Relaxed surfaces of Zn5S4Se (I-4)

Miller indices refer to the conventional cell with roughly a = 8.6 Å, c = 5.4 Å. A slab's termination, or an adsorbate's site, needn't be the most stable one. Unless it was free, the lattice is the bulk crystal's, which may come from another functional.

A (210) slab (24 S, 6 Se and 30 Zn atoms), relaxed in r2SCAN+rVV10:
60
Lattice="5.4218 0 0 0 19.168 0 0 0 23.6419" pbc="T T F"
Se 2.685 5.755 6.763
S 2.696 1.932 6.892
S 2.706 9.611 6.927
S 2.722 13.422 6.903
S 2.688 17.201 6.898
Zn 3.684 19.149 7.419
Zn 3.82 3.799 7.468
Zn 3.802 7.719 7.463
Zn 3.758 11.514 7.503
Zn 3.778 15.324 7.5
Zn 1.417 5.76 8.838
Zn 1.394 13.407 8.79
Zn 1.484 1.983 8.85
Zn 1.44 9.587 8.854
Zn 1.481 17.184 8.861
Se 0.077 0 8.965
S 0.083 3.847 8.99
S 0.085 7.681 8.963
S 0.084 11.485 8.962
S 0.08 15.324 8.986
S 2.77 1.939 10.834
S 2.775 5.732 10.783
Zn 4.093 7.658 10.84
S 2.783 9.588 10.81
Se 2.776 13.416 10.835
S 2.774 17.245 10.848
Zn 4.141 3.837 10.906
Zn 4.203 11.442 10.912
Zn 4.195 15.391 10.94
Zn 4.081 0.008 10.958
Zn 1.37 1.909 12.684
Zn 1.484 5.694 12.701
Zn 1.492 9.643 12.73
Zn 1.43 17.248 12.736
S 0.063 3.84 12.793
Se 0.065 7.669 12.807
S 0.072 11.497 12.832
Zn 1.382 13.427 12.802
S 0.059 19.146 12.808
S 0.065 15.353 12.859
Se 2.788 1.917 14.676
S 2.791 5.76 14.656
S 2.795 9.599 14.68
S 2.796 13.404 14.678
S 2.794 17.238 14.652
Zn 4.192 3.9 14.781
Zn 4.151 11.498 14.788
Zn 4.128 15.325 14.804
Zn 4.195 19.102 14.791
Zn 4.105 7.678 14.852
Zn 1.067 5.76 16.142
Zn 1.047 9.571 16.139
Zn 0.973 1.936 16.222
Zn 1.091 13.366 16.179
Zn 1.109 17.286 16.174
S 5.399 3.884 16.743
S 0.011 7.663 16.739
S 5.417 11.474 16.714
S 5.407 19.153 16.75
Se 5.396 15.33 16.879

A (132) slab (24 S, 6 Se and 30 Zn atoms), relaxed in r2SCAN+rVV10 with the first 20 atoms held:
60
Lattice="6.6401 0 0 -2.213 15.6509 0 0 0 23.6637" pbc="T T F"
Zn 1.072 3.928 10.804
Zn 5.504 0.82 10.943
S 5.524 3.147 10.87
S 1.091 6.256 10.888
Zn 3.309 6.962 10.869
Se 3.32 9.391 10.876
Zn -1.03 10.201 10.89
S -1.091 12.524 10.863
Zn 1.107 13.303 10.876
S 1.117 15.635 10.885
Zn 4.392 13.319 12.721
Zn 2.202 0.702 12.785
Se 2.214 3.13 12.793
Zn 4.503 3.941 12.807
S 4.442 6.264 12.78
Zn 0 7.043 12.793
S 0.011 9.375 12.801
S 2.204 12.538 12.786
S 4.411 15.647 12.805
Zn 2.184 10.211 12.86
Se 1.027 6.331 6.818
S 3.231 0.036 6.923
S 5.444 3.191 6.93
S 3.298 9.437 6.912
S -1.139 12.528 6.939
Zn 5.186 1.018 7.419
Zn 0.808 4.066 7.463
Zn 3.09 7.272 7.495
Zn -1.381 10.363 7.5
Zn 0.81 13.519 7.497
Zn 2.214 10.174 8.812
Zn 2.308 0.786 8.907
Zn 4.448 3.903 8.891
Zn 0.03 7.034 8.926
Zn 4.449 13.199 8.879
S 2.242 3.124 8.955
S 4.461 6.237 8.985
S 0.03 9.375 8.98
S 2.22 12.503 8.972
Se -2.196 15.632 8.971
S 5.56 3.114 14.707
S 1.129 6.246 14.679
Zn 3.342 7.019 14.741
S 3.334 9.365 14.708
Se -1.085 12.504 14.697
S 1.139 15.642 14.695
Zn 5.559 0.774 14.771
Zn -1.082 10.073 14.779
Zn 1.205 13.314 14.786
Zn 1.105 3.916 14.857
Zn 1.913 0.976 16.16
Zn 4.116 4.058 16.187
Zn -0.229 7.258 16.189
Zn 1.94 10.39 16.188
Zn 4.095 13.557 16.25
S 6.566 0.083 16.734
S -0.023 9.428 16.729
S 2.149 3.135 16.76
Se 4.343 6.318 16.849
S 2.148 12.562 16.754

A (100) slab (12 S, 3 Se and 15 Zn atoms), relaxed in r2SCAN+rVV10:
30
Lattice="5.4218 0 0 0 8.5722 0 0 0 27.5554" pbc="T T F"
S 2.552 7.612 7.736
Zn 4.036 0.535 8.036
S 0.167 1.853 8.628
Zn 3.727 6.161 9.068
Se 2.613 4.144 9.303
Zn 1.342 0.065 9.533
Zn 4.171 2.629 10.354
S 0.037 6.866 10.363
S 2.784 0.868 11.193
Zn 1.396 5.078 11.173
S 0.041 3.437 12.096
Zn 4.055 7.689 12.057
Zn 1.467 1.784 12.893
S 2.739 5.965 12.894
Se 0.072 0 13.778
Zn 4.102 4.286 13.778
S 2.739 2.607 14.662
Zn 1.467 6.789 14.663
Zn 4.055 0.883 15.499
S 0.041 5.136 15.459
Zn 1.396 3.494 16.383
S 2.784 7.704 16.362
S 0.037 1.707 17.192
Zn 4.171 5.943 17.201
Zn 1.342 8.507 18.022
Se 2.613 4.428 18.253
Zn 3.727 2.411 18.487
S 0.167 6.72 18.928
Zn 4.036 8.037 19.519
S 2.552 0.96 19.819

A (310) slab (32 S, 8 Se and 40 Zn atoms), relaxed in r2SCAN+rVV10 with the first 30 atoms held:
80
Lattice="10.8436 0 0 2.7109 13.5538 0 0 0 24.7831" pbc="T T F"
Zn 4.009 11.128 10.554
Zn 9.431 11.128 10.554
S 2.712 9.215 10.787
S 8.134 9.215 10.787
Zn 4.123 7.377 11.024
Zn 9.545 7.377 11.024
Se 2.711 5.422 11.309
Se 8.133 5.422 11.309
Zn 4.123 3.467 11.595
Zn 9.545 3.467 11.595
S 2.712 1.628 11.831
S 8.134 1.628 11.831
Zn 6.72 13.269 12.065
Zn 12.142 13.269 12.065
S 5.421 11.365 12.392
S 10.843 11.365 12.392
Zn 6.777 9.488 12.665
Zn 12.199 9.488 12.665
S 5.421 7.61 12.938
S 10.843 7.61 12.938
Zn 1.299 5.707 13.264
Zn 6.72 5.707 13.264
S 5.423 3.793 13.498
S 10.845 3.793 13.498
Zn 1.412 1.955 13.735
Zn 6.834 1.955 13.735
Se 0 0 14.02
Se 5.422 0 14.02
Zn 4.123 11.599 14.305
Zn 9.545 11.599 14.305
S 2.701 8.739 6.805
S 7.983 4.772 7.357
S 2.647 4.864 7.402
Zn 3.563 6.935 7.607
S 7.997 1.061 7.949
S 2.629 1.115 7.975
Zn 9.487 6.118 8.041
Zn 3.678 3.073 8.249
Zn 9.085 2.961 8.255
Se 5.229 10.898 8.398
Se 10.634 10.815 8.456
Zn 12.449 9.242 8.642
Zn 11.807 12.808 8.742
Zn 6.432 12.875 8.778
S 5.422 7.06 9.089
S 10.958 7.153 9.188
Zn 1.387 5.156 9.288
Zn 6.707 5.152 9.327
Zn 6.419 9.117 9.288
S 5.44 3.243 9.692
S 10.844 3.268 9.666
Zn 6.799 1.35 9.902
Zn 1.363 1.352 9.885
S 2.695 13.045 10.217
S 8.141 13.049 10.261
S 2.71 9.738 14.542
S 8.165 9.712 14.51
Zn 9.51 7.832 14.887
Zn 4.057 7.877 14.87
S 2.733 5.945 15.092
S 8.136 5.91 15.107
Zn 4.039 4.04 15.397
Zn 9.558 4.024 15.427
Zn 3.596 0.115 15.549
S 8.267 2.048 15.569
S 2.676 2.189 15.704
Zn 6.481 9.998 15.99
Zn 11.843 9.979 16.045
Zn 12.365 13.465 16.239
S 5.291 11.861 16.306
S 10.713 11.884 16.267
Zn 11.856 6.09 16.579
Zn 6.419 6.223 16.565
Zn 6.812 3.078 16.738
Se 10.721 8.113 16.97
Se 5.276 8.205 16.967
Zn 0.805 2.233 17.191
S 10.751 4.309 17.356
S 5.28 4.401 17.394
S 10.824 0.423 18.024

A (310) slab (32 S, 8 Se and 40 Zn atoms), relaxed in r2SCAN+rVV10:
80
Lattice="5.4218 0 0 0 27.1077 0 0 0 24.7831" pbc="T T F"
Se 0.056 0.113 6.662
S 5.35 23.318 7.347
S 2.67 9.771 7.379
Zn 0.995 25.332 7.564
S 2.718 5.872 7.831
S 5.325 19.502 7.935
Zn 3.689 7.816 8.122
Zn 4.223 11.046 8.101
Zn 0.927 21.524 8.175
S 2.658 2.162 8.353
Zn 4.071 0.287 8.512
S 5.354 15.816 8.477
Zn 3.806 3.999 8.667
Zn 1.043 17.827 8.811
S 2.729 25.518 9.115
S 0.258 12.058 9.322
Zn 4.134 23.695 9.255
Zn 1.562 10.083 9.444
Zn 1.16 14.295 9.414
Se 0.114 8.148 9.624
Se 2.73 21.715 9.711
Zn 1.51 6.061 9.765
Zn 4.155 19.79 9.916
S 0.111 4.294 10.142
Zn 1.399 2.214 10.215
S 2.744 17.913 10.292
Zn 4.134 16.098 10.463
S 5.411 0.472 10.628
S 2.854 14.102 10.846
Zn 1.391 25.735 10.985
Zn 4.179 12.234 11.224
S 2.865 10.311 11.341
S 5.419 23.868 11.259
Zn 4.138 8.355 11.622
S 2.823 6.469 11.736
Zn 1.317 21.999 11.692
S 0.003 20.06 11.87
Zn 4.216 4.534 12.005
Se 2.743 2.674 12.308
Zn 1.469 18.311 12.259
Zn 4.18 0.664 12.524
Se 0.032 16.302 12.475
Zn 1.505 14.442 12.778
S 2.714 26.023 12.913
S 0.112 12.506 13.047
Zn 4.028 24.084 13.091
Zn 1.427 10.62 13.161
S 0.154 8.664 13.442
S 2.708 22.215 13.524
Zn 1.468 6.742 13.559
Zn 4.102 20.348 13.798
S 0.143 4.873 13.937
S 2.7 18.503 14.155
Zn 1.424 2.877 14.32
S 0.033 1.062 14.492
S 2.822 14.681 14.641
Zn 4.109 16.761 14.568
Zn 1.445 26.293 14.867
Zn 4.221 12.915 15.018
Se 0.019 24.368 15.072
Se 2.825 10.828 15.159
Zn 4.273 8.892 15.339
Zn 3.871 4.68 15.369
S 2.969 6.917 15.461
Zn 1.423 22.388 15.528
S 0.018 20.565 15.668
Zn 3.754 1.148 15.973
Zn 1.095 14.976 16.116
S 2.643 3.159 16.306
Zn 1.36 18.688 16.271
S 5.368 16.814 16.43
Zn 3.638 24.56 16.608
Zn 1.512 7.929 16.682
Zn 0.978 11.16 16.661
S 2.614 26.581 16.848
S 0.008 13.103 16.952
Zn 3.706 20.752 17.219
S 5.381 9.205 17.404
S 2.639 22.765 17.436
Se 2.767 18.863 18.121

A (110) slab (24 S, 6 Se and 30 Zn atoms), relaxed in r2SCAN+rVV10 with the first 30 atoms held:
60
Lattice="6.6401 0 0 2.213 9.8988 0 0 0 32.1244" pbc="T T F"
S 2.224 0.993 11.802
S 6.65 5.943 11.802
Zn 4.397 0.419 12.412
Zn 2.184 5.369 12.412
Se 5.533 2.475 13.031
Se 3.32 7.424 13.031
Zn 1.183 1.951 13.651
Zn 5.609 6.901 13.651
S 2.204 3.954 14.261
S 6.63 8.904 14.261
Zn 4.391 3.511 14.908
Zn 2.178 8.461 14.908
S 1.122 0.503 15.467
S 5.549 5.452 15.467
Zn 3.32 0 16.062
Zn 1.106 4.949 16.062
S 4.411 1.974 16.657
S 2.197 6.923 16.657
Zn 6.629 1.542 17.217
Zn 4.415 6.491 17.217
S 1.117 3.468 17.863
S 5.543 8.418 17.863
Zn 3.29 2.894 18.474
Zn 7.717 7.843 18.474
Se 0 0 19.093
Se 4.427 4.949 19.093
Zn 6.716 4.426 19.712
Zn 4.502 9.375 19.712
S 3.31 1.48 20.322
S 7.737 6.429 20.322
Se 8.684 9.733 6.672
Zn 4.02 9.888 7.781
S 7.738 6.584 8.045
S 3.279 1.651 8.082
Zn 5.349 0.758 8.483
Zn 7.138 4.581 8.484
Zn 3.029 6.319 9.189
S 4.475 8.026 9.334
S 6.587 2.781 9.487
Zn 2.286 2.399 9.962
Zn 6.654 7.472 9.985
S 3.302 4.484 10.553
S 7.727 9.43 10.575
Zn 3.296 8.98 11.141
Zn 5.516 4.006 11.178
Zn 5.495 1.035 20.933
Zn 3.297 6.021 20.974
S 6.656 2.961 21.533
S 4.411 7.983 21.578
Zn 2.214 2.453 22.17
Zn 6.59 7.341 22.155
S 3.327 4.452 22.735
S 7.81 9.35 22.662
Zn 5.598 4.422 22.938
Zn 3.363 8.894 23.623
Zn 3.909 0.207 23.761
S 6.654 6.019 24.03
S 2.039 1.162 24.093
Zn 2.28 5.951 24.226
Se 3.43 7.494 25.46

A (110) slab (24 S, 6 Se and 30 Zn atoms), relaxed in r2SCAN+rVV10:
60
Lattice="5.4218 0 0 0 12.1229 0 0 0 32.1244" pbc="T T F"
Se 0.018 11.973 6.69
Zn 0.92 1.598 7.856
S 5.301 3.649 8.028
S 2.543 9.74 8.013
Zn 3.962 11.613 8.445
Zn 4.192 8.476 8.458
Zn 1.059 5.086 9.174
S 2.675 1.24 9.357
S 0.2 7.245 9.522
Zn 4.082 2.996 9.885
Zn 1.504 9.285 10.016
S 5.367 10.912 10.51
S 2.779 4.844 10.611
Zn 1.309 0.583 11.109
Zn 4.056 6.705 11.242
S 0.014 2.435 11.755
S 2.77 8.528 11.824
Zn 1.444 4.138 12.424
Zn 4.204 10.294 12.394
Se 2.727 0.003 13.01
Se 0.057 6.041 13.07
Zn 4.154 1.871 13.609
Zn 1.451 7.949 13.663
S 2.749 3.619 14.266
S 0.041 9.695 14.262
Zn 4.04 5.43 14.936
Zn 1.344 11.511 14.898
S 0.028 1.234 15.441
S 2.751 7.289 15.472
Zn 1.378 3.031 16.062
Zn 4.109 9.092 16.062
S 0.028 4.827 16.683
S 2.751 10.895 16.653
Zn 4.04 0.631 17.188
Zn 1.344 6.673 17.226
S 2.749 2.443 17.858
S 0.041 8.49 17.862
Zn 4.154 4.19 18.515
Zn 1.451 10.235 18.462
Se 0.057 0.02 19.055
Se 2.727 6.058 19.115
Zn 1.444 1.923 19.701
Zn 4.204 7.89 19.731
S 2.77 9.656 20.301
S 0.014 3.626 20.37
Zn 4.056 11.479 20.882
Zn 1.309 5.479 21.016
S 2.779 1.218 21.513
S 5.367 7.272 21.614
Zn 1.504 8.899 22.108
Zn 4.082 3.065 22.24
S 0.2 10.939 22.602
S 2.675 4.822 22.767
Zn 1.059 0.976 22.95
Zn 3.962 6.571 23.679
Zn 4.192 9.709 23.666
S 5.301 2.412 24.097
S 2.543 8.445 24.112
Zn 0.92 4.463 24.269
Se 0.018 6.212 25.434

A (210) slab (36 S, 9 Se and 45 Zn atoms), relaxed in r2SCAN+rVV10 with the first 30 atoms held:
90
Lattice="5.4218 0 0 0 19.168 0 0 0 29.3923" pbc="T T F"
Zn 1.299 1.911 12.72
S 0.001 3.838 12.76
Zn 1.412 5.691 12.785
Se 0 7.667 12.779
Zn 1.412 9.643 12.773
S 0.001 11.496 12.799
Zn 1.299 13.424 12.838
S 5.421 15.354 12.784
Zn 1.355 17.251 12.779
S 5.421 19.148 12.774
Zn 4.009 15.329 14.637
Se 2.711 1.917 14.696
Zn 4.123 3.893 14.69
S 2.712 5.746 14.716
S 2.71 9.604 14.701
Zn 4.066 11.501 14.696
S 2.71 13.398 14.691
S 2.712 17.256 14.676
Zn 4.123 19.109 14.702
Zn 4.009 7.673 14.755
S 5.421 3.853 16.618
Zn 1.355 5.75 16.613
S 5.421 7.647 16.608
Zn 1.299 9.578 16.554
S 0.001 11.506 16.593
Zn 1.412 13.359 16.619
Se 0 15.334 16.613
Zn 1.412 17.31 16.607
S 0.001 19.163 16.633
Zn 1.299 1.923 16.672
Se 2.597 5.755 6.783
S 2.617 1.931 6.9
S 2.622 9.61 6.937
S 2.636 13.416 6.901
S 2.606 17.203 6.899
Zn 3.609 19.147 7.413
Zn 3.742 3.798 7.467
Zn 3.723 7.72 7.464
Zn 3.679 11.513 7.497
Zn 3.696 15.321 7.475
Zn 1.319 13.403 8.798
Zn 1.41 1.983 8.867
Zn 1.342 5.761 8.871
Zn 1.363 9.586 8.872
Zn 1.407 17.185 8.87
Se 0 0 8.956
S 0.006 3.847 8.987
S 0.006 7.681 8.965
S 0.004 11.483 8.955
S 0.004 15.323 8.952
S 2.686 5.733 10.825
Zn 4.004 7.655 10.827
S 2.697 9.585 10.83
Se 2.69 13.414 10.848
Zn 3.997 0.007 10.939
S 2.691 1.94 10.851
Zn 4.055 3.842 10.887
Zn 4.113 11.441 10.888
Zn 4.107 15.39 10.883
S 2.69 17.247 10.862
S 2.691 1.893 18.541
Zn 3.997 3.827 18.454
S 2.69 5.755 18.53
Zn 4.107 7.611 18.509
Se 2.69 9.587 18.545
Zn 4.113 11.561 18.504
Zn 4.055 19.159 18.505
S 2.697 13.417 18.562
Zn 4.004 15.346 18.565
S 2.686 17.269 18.567
Se 0 3.834 20.436
S 0.004 7.679 20.44
S 0.004 11.518 20.437
S 0.006 15.321 20.427
S 0.006 19.154 20.405
Zn 1.41 1.851 20.525
Zn 1.407 5.817 20.522
Zn 1.363 13.416 20.52
Zn 1.342 17.241 20.522
Zn 1.319 9.598 20.594
Zn 3.742 0.036 21.926
Zn 3.696 7.681 21.917
Zn 3.679 11.488 21.895
Zn 3.723 15.281 21.928
Zn 3.609 3.855 21.979
S 2.617 1.903 22.492
S 2.606 5.799 22.493
S 2.636 9.585 22.491
S 2.622 13.392 22.455
Se 2.597 17.247 22.609

A (132) slab (36 S, 9 Se and 45 Zn atoms), relaxed in r2SCAN+rVV10 with the first 30 atoms held:
90
Lattice="6.6401 0 0 -2.213 15.6509 0 0 0 29.4143" pbc="T T F"
Zn 4.392 13.319 12.721
Zn 2.202 0.702 12.785
Se 2.214 3.13 12.793
Zn 4.503 3.941 12.807
S 4.442 6.264 12.78
Zn 0 7.043 12.793
S 0.011 9.375 12.801
S 2.204 12.538 12.786
S 4.411 15.647 12.805
Zn 2.184 10.211 12.86
Zn 3.285 7.058 14.637
S 3.336 0.004 14.697
Zn 5.534 0.783 14.71
S 5.544 3.115 14.718
S 1.097 6.277 14.703
S 3.304 9.386 14.722
Zn -1.118 10.092 14.702
Se -1.106 12.521 14.71
Zn 1.183 13.332 14.724
Zn 1.077 3.951 14.777
S 6.631 0.017 16.62
Zn 2.178 0.798 16.554
S 2.198 3.126 16.639
Zn 4.416 3.832 16.619
Se 4.427 6.261 16.627
Zn 0.076 7.071 16.641
S 0.016 9.394 16.614
Zn 2.214 10.173 16.627
S 2.224 12.505 16.635
Zn 4.398 13.341 16.694
Se 1.011 6.34 6.803
S 3.215 0.048 6.915
S 5.425 3.202 6.922
S 3.282 9.449 6.904
S -1.153 12.541 6.933
Zn 5.165 1.032 7.425
Zn 0.785 4.08 7.467
Zn 3.066 7.286 7.495
Zn -1.401 10.379 7.501
Zn 0.79 13.535 7.501
Zn 2.19 10.191 8.796
Zn 2.284 0.803 8.891
Zn 4.418 3.922 8.873
Zn 0.003 7.05 8.902
Zn 4.431 13.215 8.868
S 2.217 3.138 8.962
S 4.438 6.254 8.987
S 0.011 9.389 8.981
S 2.202 12.518 8.972
Se 4.423 15.646 8.975
S 5.5 3.159 10.847
Zn 1.057 3.935 10.834
S -1.103 12.532 10.846
S 1.076 6.267 10.856
Zn 3.302 6.973 10.895
Se 3.305 9.408 10.857
Zn -1.035 10.202 10.912
Zn 1.103 13.308 10.893
S 1.098 15.647 10.865
Zn 5.492 0.828 10.962
Zn 5.597 0.827 18.526
Zn 1.103 3.917 18.523
Zn -1.152 10.193 18.454
Zn 1.086 13.231 18.514
Se 3.301 0.013 18.564
S 5.532 3.153 18.566
S 1.102 6.255 18.574
Zn 3.287 7.079 18.589
S 3.296 9.415 18.555
S -1.139 12.527 18.572
S 0.002 0.001 20.447
S 2.214 3.13 20.432
Se 0.003 9.389 20.446
S 2.226 12.526 20.439
Zn 4.421 3.907 20.522
S 4.421 6.249 20.46
Zn 0.003 6.96 20.547
Zn 2.292 10.2 20.548
Zn 4.428 13.314 20.531
Zn 2.184 0.803 20.623
Zn 5.203 0.94 21.935
Zn 0.854 4.143 21.942
Zn 3.026 7.279 21.936
Zn 0.786 13.512 21.905
Zn -1.457 10.443 21.995
S 3.238 0.015 22.517
S 1.069 6.31 22.489
S 3.239 9.447 22.513
S -1.197 12.618 22.487
Se 5.435 3.193 22.618
